Relaxed structures from a DFT study of SiH2 adsorbed on Si-terminated CoSi2(111)

They can include metastable forms and reference structures, such as a clean host or a free molecule. Learned potentials proposed many of the starting structures, and made any amorphous part.

A slab (Co36H2Si73), relaxed in rev-vdW-DF2 with the first 54 atoms held:
111
Lattice="11.3475 0 0 -5.6737 9.8272 0 0 0 27.5" pbc="T T F"
Si 0 2.184 6
Si 3.783 2.184 6
Si 7.565 2.184 6
Si -1.891 5.46 6
Si 1.891 5.46 6
Si 5.674 5.46 6
Si -3.782 8.735 6
Si 0 8.735 6
Si 3.783 8.735 6
Co 1.891 1.092 6.772
Co 5.674 1.092 6.772
Co 9.456 1.092 6.772
Co 0 4.368 6.772
Co 3.783 4.368 6.772
Co 7.565 4.368 6.772
Co -1.891 7.643 6.772
Co 1.891 7.643 6.772
Co 5.674 7.643 6.772
Si 0 0 7.544
Si 3.783 0 7.544
Si 7.565 0 7.544
Si -1.891 3.276 7.544
Si 1.891 3.276 7.544
Si 5.674 3.276 7.544
Si -3.783 6.552 7.544
Si 0 6.552 7.544
Si 3.783 6.552 7.544
Si 1.891 1.092 9.088
Si 5.674 1.092 9.088
Si 9.456 1.092 9.088
Si 0 4.368 9.088
Si 3.783 4.368 9.088
Si 7.565 4.368 9.088
Si -1.891 7.643 9.088
Si 1.891 7.643 9.088
Si 5.674 7.643 9.088
Co 0 0 9.861
Co 3.783 0 9.861
Co 7.565 0 9.861
Co -1.891 3.276 9.861
Co 1.891 3.276 9.861
Co 5.674 3.276 9.861
Co -3.783 6.552 9.861
Co 0 6.552 9.861
Co 3.783 6.552 9.861
Si 0 2.184 10.633
Si 3.783 2.184 10.633
Si 7.565 2.184 10.633
Si -1.891 5.46 10.633
Si 1.891 5.46 10.633
Si 5.674 5.46 10.633
Si -3.782 8.735 10.633
Si 0 8.735 10.633
Si 3.783 8.735 10.633
Si -1.864 3.264 12.188
Si 1.918 3.261 12.186
Si 5.701 3.264 12.195
Si -3.758 6.539 12.18
Si 0.026 6.536 12.19
Si 3.814 6.537 12.191
Si -5.644 9.809 12.193
Si -1.868 9.808 12.195
Si 1.925 9.809 12.192
Co 0.024 2.172 12.938
Co 3.803 2.17 12.936
Co 7.593 2.167 12.935
Co -1.87 5.449 12.944
Co 1.918 5.447 12.939
Co 5.7 5.45 12.949
Co 0.03 8.722 12.932
Co 3.812 8.718 12.938
Co -3.76 8.717 12.952
Si 1.91 1.077 13.715
Si 5.692 1.081 13.707
Si 9.479 1.077 13.712
Si 0.023 4.356 13.702
Si 3.805 4.357 13.709
Si 7.587 4.355 13.702
Si -1.868 7.633 13.709
Si 1.914 7.632 13.717
Si 5.694 7.633 13.739
Si 0.017 2.179 15.247
Si 7.585 2.173 15.246
Si -1.852 5.441 15.248
Si 1.897 5.447 15.245
Si 0.021 8.724 15.244
Si 3.795 8.723 15.246
Si 3.795 2.177 15.251
Si 5.699 5.469 15.26
Si -3.782 8.701 15.271
Co 1.907 1.074 16.02
Co 5.69 1.081 16.009
Co 9.466 1.074 16.019
Co 0.019 4.356 16.013
Co 3.8 4.372 16.012
Co 7.584 4.365 16
Co -1.87 7.637 16.01
Co 1.91 7.638 16.028
Co 5.647 7.652 16.103
Si 0.005 0.038 16.671
Si 3.802 0.001 16.675
Si 7.563 0 16.697
Si -1.88 3.26 16.68
Si 1.909 3.264 16.688
Si 5.681 3.258 16.653
Si -3.688 6.524 16.749
Si 0.015 6.549 16.684
Si 3.749 6.539 16.714
Si 5.944 7.065 18.291
H 5.514 5.774 18.918
H 6.158 8.075 19.374

A slab (Co36H2Si73), relaxed in rev-vdW-DF2 with the first 54 atoms held:
111
Lattice="11.3475 0 0 -5.6737 9.8272 0 0 0 27.5" pbc="T T F"
Si 0 2.184 6
Si 3.783 2.184 6
Si 7.565 2.184 6
Si -1.891 5.46 6
Si 1.891 5.46 6
Si 5.674 5.46 6
Si -3.782 8.735 6
Si 0 8.735 6
Si 3.783 8.735 6
Co 1.891 1.092 6.772
Co 5.674 1.092 6.772
Co 9.456 1.092 6.772
Co 0 4.368 6.772
Co 3.783 4.368 6.772
Co 7.565 4.368 6.772
Co -1.891 7.643 6.772
Co 1.891 7.643 6.772
Co 5.674 7.643 6.772
Si 0 0 7.544
Si 3.783 0 7.544
Si 7.565 0 7.544
Si -1.891 3.276 7.544
Si 1.891 3.276 7.544
Si 5.674 3.276 7.544
Si -3.783 6.552 7.544
Si 0 6.552 7.544
Si 3.783 6.552 7.544
Si 1.891 1.092 9.088
Si 5.674 1.092 9.088
Si 9.456 1.092 9.088
Si 0 4.368 9.088
Si 3.783 4.368 9.088
Si 7.565 4.368 9.088
Si -1.891 7.643 9.088
Si 1.891 7.643 9.088
Si 5.674 7.643 9.088
Co 0 0 9.861
Co 3.783 0 9.861
Co 7.565 0 9.861
Co -1.891 3.276 9.861
Co 1.891 3.276 9.861
Co 5.674 3.276 9.861
Co -3.783 6.552 9.861
Co 0 6.552 9.861
Co 3.783 6.552 9.861
Si 0 2.184 10.633
Si 3.783 2.184 10.633
Si 7.565 2.184 10.633
Si -1.891 5.46 10.633
Si 1.891 5.46 10.633
Si 5.674 5.46 10.633
Si -3.782 8.735 10.633
Si 0 8.735 10.633
Si 3.783 8.735 10.633
Si -1.862 3.259 12.193
Si 1.926 3.256 12.188
Si 5.707 3.262 12.181
Si -3.754 6.532 12.191
Si 0.027 6.53 12.192
Si 3.819 6.533 12.195
Si -5.638 9.811 12.188
Si -1.859 9.811 12.189
Si 1.923 9.817 12.196
Co 0.03 2.169 12.937
Co 3.815 2.168 12.945
Co -1.869 5.443 12.937
Co 1.918 5.442 12.933
Co -3.752 8.719 12.94
Co 0.028 8.715 12.931
Co 3.816 8.723 12.935
Co 7.59 2.175 12.95
Co 5.705 5.441 12.95
Si 1.912 1.079 13.705
Si 5.698 1.076 13.709
Si 9.476 1.082 13.712
Si 0.02 4.356 13.71
Si 3.804 4.354 13.703
Si 7.589 4.355 13.739
Si -1.867 7.629 13.718
Si 1.918 7.632 13.704
Si 5.698 7.629 13.712
Si 0.031 2.171 15.246
Si 3.787 2.158 15.25
Si 1.915 5.446 15.247
Si -1.867 5.455 15.245
Si -3.753 8.737 15.247
Si 0.023 8.722 15.243
Si 7.577 2.2 15.271
Si 5.709 5.434 15.262
Si 3.815 8.728 15.25
Co 1.908 1.081 16.016
Co 5.695 1.077 16.009
Co 9.47 1.086 16.016
Co 0.019 4.369 16.016
Co 3.809 4.351 16
Co -1.865 7.63 16.03
Co 1.914 7.634 16.006
Co 5.708 7.626 16.016
Co 7.622 4.388 16.102
Si 5.635 3.207 16.75
Si -1.83 3.253 16.668
Si 1.9 3.273 16.682
Si -3.743 6.586 16.715
Si 0.03 6.553 16.692
Si 3.793 6.554 16.659
Si -5.665 9.818 16.693
Si -1.873 9.816 16.685
Si 1.911 9.809 16.672
Si 6.969 4.413 18.291
H 6.076 5.435 18.925
H 7.738 3.713 19.368
